Relaxed structures: Fm-3m Pt(111) on R-3m AgInO2(01-12)

10 cells of Pt(111) on 3 of AgInO2(01-12), with [2-31] along [20-2-1]; the film is strained by +0.1% and −3.7% in the plane and +2.5% along its normal. The learned potential PET-MAD placed the film on the substrate, for up to three pairs of terminations. DFT then relaxed up to 6 Å on each side of the interface, with the rest of the substrate held and the rest of the film rigid, and the same atoms of each slab alone.

The interface (Ag27In27O54Pt60), relaxed in r2SCAN+rVV10:
168
Lattice="3.2755 6.5816 0 -6.5509 6.5816 0 0 0 50.4" pbc="T T F"
O -0.001 2.051 6.937
O -3.276 8.633 6.937
O -0.001 8.633 6.937
Ag 0.001 0.081 7.63
In -1.638 3.17 7.576
Ag -3.275 6.663 7.63
Ag 0.001 6.663 7.63
In -4.914 9.751 7.576
In -1.638 9.751 7.576
O -3.275 4.594 8.039
O 0 4.594 8.039
O -3.276 11.176 8.039
O -1.638 2.88 9.708
O -4.913 9.462 9.708
O -1.638 9.462 9.708
In -3.275 4.196 10.211
In 0 4.196 10.211
In -3.275 10.778 10.211
Ag -4.911 7.475 10.295
Ag -1.635 7.475 10.295
Ag 1.64 7.475 10.295
O -4.913 5.473 10.826
O -1.637 5.473 10.826
O 1.638 5.473 10.826
O -3.276 3.678 12.339
O 0 3.678 12.339
O -3.275 10.26 12.339
Ag 0 1.691 12.935
In -4.913 4.982 12.935
In -1.638 4.982 12.935
In 1.638 4.982 12.935
Ag -3.276 8.273 12.935
Ag 0 8.273 12.935
O -3.276 6.286 13.531
O 0 6.286 13.531
O -3.276 12.868 13.531
O -1.638 4.493 15.056
O 1.638 4.493 15.056
O -1.638 11.075 15.056
Ag -1.638 2.506 15.652
In -3.276 5.797 15.652
In 0 5.797 15.652
Ag -4.913 9.088 15.652
Ag -1.638 9.088 15.652
In -3.276 12.379 15.652
O -4.913 7.101 16.248
O -1.638 7.101 16.248
O 1.638 7.101 16.248
O -3.275 5.309 17.773
O 0 5.309 17.773
O -3.276 11.89 17.773
Ag -3.276 3.322 18.369
Ag 0 3.321 18.369
In -4.913 6.612 18.369
In -1.638 6.612 18.369
In 1.638 6.612 18.369
Ag -3.275 9.903 18.369
O 0 1.334 18.965
O -3.276 7.916 18.965
O 0 7.916 18.965
O -4.913 6.123 20.49
O -1.638 6.124 20.49
O 1.638 6.124 20.49
In 0 0.846 21.086
Ag -1.638 4.136 21.086
Ag 1.638 4.136 21.086
In -3.276 7.427 21.086
In 0 7.427 21.086
Ag -1.638 10.718 21.086
O -1.638 2.15 21.682
O -4.913 8.731 21.682
O -1.638 8.731 21.682
O 0 0.357 23.207
O -3.275 6.939 23.207
O 0 6.939 23.207
In -1.638 1.661 23.803
Ag -3.276 4.952 23.803
Ag 0 4.952 23.803
In -4.913 8.242 23.803
In -1.638 8.242 23.803
Ag -3.276 11.533 23.803
O 0 2.965 24.399
O -3.276 9.546 24.399
O 0 9.546 24.399
O -4.897 7.734 25.907
O -1.637 7.743 25.913
O 1.623 7.709 25.906
In -0.005 2.44 26.489
Ag -1.625 5.741 26.55
In -0.002 9.049 26.511
In -3.264 9.075 26.507
Ag 1.62 5.719 26.572
Ag -4.895 5.761 26.572
O -1.625 3.729 27.146
O 1.621 3.711 27.17
O -1.623 10.355 27.196
O -0.043 1.786 28.541
O -3.22 8.494 28.571
O -0.022 8.485 28.595
Ag -3.153 6.527 29.119
Ag 0.059 6.455 29.131
In -1.62 3.095 29.259
In -4.952 9.545 29.272
In -1.599 9.79 29.317
Ag -3.337 12.973 29.295
O 0.046 4.424 29.708
O -3.12 4.576 29.744
O -3.391 10.921 29.808
Pt 0.689 1.804 31.722
Pt 0.021 4.468 31.781
Pt -2.619 5.046 31.772
Pt -0.611 7.101 31.806
Pt -3.245 7.711 31.792
Pt -3.858 10.427 31.839
Pt -1.945 2.439 31.876
Pt 2.001 6.461 31.878
Pt -5.181 5.813 31.952
Pt -1.314 9.655 31.983
Pt -1.136 5.473 34.043
Pt -0.436 2.873 34.142
Pt 1.506 4.862 34.142
Pt -4.363 8.831 34.083
Pt -3.075 3.512 34.238
Pt -3.714 6.176 34.204
Pt -6.343 6.864 34.228
Pt 0.844 7.47 34.221
Pt -1.772 8.107 34.209
Pt -2.411 10.802 34.245
Pt 1.064 3.328 36.436
Pt -0.915 1.373 36.486
Pt -1.557 4.001 36.47
Pt -4.194 4.668 36.515
Pt 0.385 5.944 36.462
Pt -2.211 6.608 36.464
Pt -4.831 7.306 36.475
Pt -0.258 8.597 36.504
Pt -2.877 9.252 36.478
Pt -3.552 11.899 36.504
Pt 0.605 1.837 38.773
Pt -2.016 2.496 38.773
Pt -0.05 4.47 38.773
Pt -2.671 5.128 38.773
Pt -5.291 5.786 38.773
Pt 1.915 6.445 38.773
Pt -0.705 7.103 38.773
Pt -3.326 7.761 38.773
Pt -1.361 9.735 38.773
Pt -3.981 10.394 38.773
Pt -0.491 2.935 41.083
Pt -3.111 3.593 41.083
Pt 1.475 4.91 41.083
Pt -1.146 5.568 41.083
Pt -3.766 6.226 41.083
Pt -6.387 6.884 41.083
Pt 0.82 7.542 41.083
Pt -1.801 8.2 41.083
Pt -4.421 8.858 41.083
Pt -2.456 10.833 41.083
Pt -0.929 1.394 43.433
Pt 1.036 3.369 43.433
Pt -1.584 4.027 43.433
Pt -4.204 4.685 43.433
Pt 0.381 6.001 43.433
Pt -2.239 6.66 43.433
Pt -4.859 7.318 43.433
Pt -0.274 8.634 43.433
Pt -2.894 9.292 43.433
Pt -3.549 11.925 43.433

The strained slab of Fm-3m Pt(111) alone (Pt60), relaxed in r2SCAN+rVV10:
60
Lattice="3.2755 6.5816 0 -6.5509 6.5816 0 0 0 25.6" pbc="T T F"
Pt 0.691 1.715 7.056
Pt -1.93 2.373 7.056
Pt 0.036 4.348 7.056
Pt -2.585 5.006 7.056
Pt -5.205 5.664 7.056
Pt 2.001 6.322 7.056
Pt -0.619 6.981 7.056
Pt -3.24 7.639 7.056
Pt -1.274 9.613 7.056
Pt -3.895 10.271 7.057
Pt -0.422 2.8 9.379
Pt -3.042 3.458 9.379
Pt 1.543 4.775 9.379
Pt -1.077 5.433 9.379
Pt -3.698 6.091 9.379
Pt -6.318 6.749 9.379
Pt 0.888 7.407 9.379
Pt -1.732 8.066 9.379
Pt -4.353 8.723 9.379
Pt -2.387 10.698 9.379
Pt -0.895 1.259 11.669
Pt 1.07 3.233 11.669
Pt -1.551 3.891 11.669
Pt -4.171 4.55 11.669
Pt 0.415 5.866 11.669
Pt -2.206 6.524 11.669
Pt -4.826 7.182 11.669
Pt -0.24 8.499 11.669
Pt -2.861 9.157 11.669
Pt -3.516 11.79 11.669
Pt 0.613 1.711 13.955
Pt -2.007 2.369 13.955
Pt -0.042 4.343 13.955
Pt -2.662 5.002 13.955
Pt -5.283 5.66 13.955
Pt 1.923 6.318 13.955
Pt -0.697 6.976 13.955
Pt -3.318 7.634 13.955
Pt -1.352 9.609 13.955
Pt -3.973 10.267 13.955
Pt -0.482 2.808 16.264
Pt -3.103 3.466 16.264
Pt 1.483 4.783 16.264
Pt -1.137 5.441 16.264
Pt -3.758 6.099 16.264
Pt -6.378 6.757 16.264
Pt 0.828 7.416 16.264
Pt -1.793 8.074 16.264
Pt -4.413 8.732 16.264
Pt -2.448 10.706 16.264
Pt -0.921 1.268 18.615
Pt 1.045 3.242 18.615
Pt -1.576 3.9 18.615
Pt -4.196 4.558 18.615
Pt 0.389 5.875 18.615
Pt -2.231 6.533 18.615
Pt -4.851 7.191 18.615
Pt -0.265 8.507 18.615
Pt -2.886 9.166 18.615
Pt -3.541 11.798 18.615
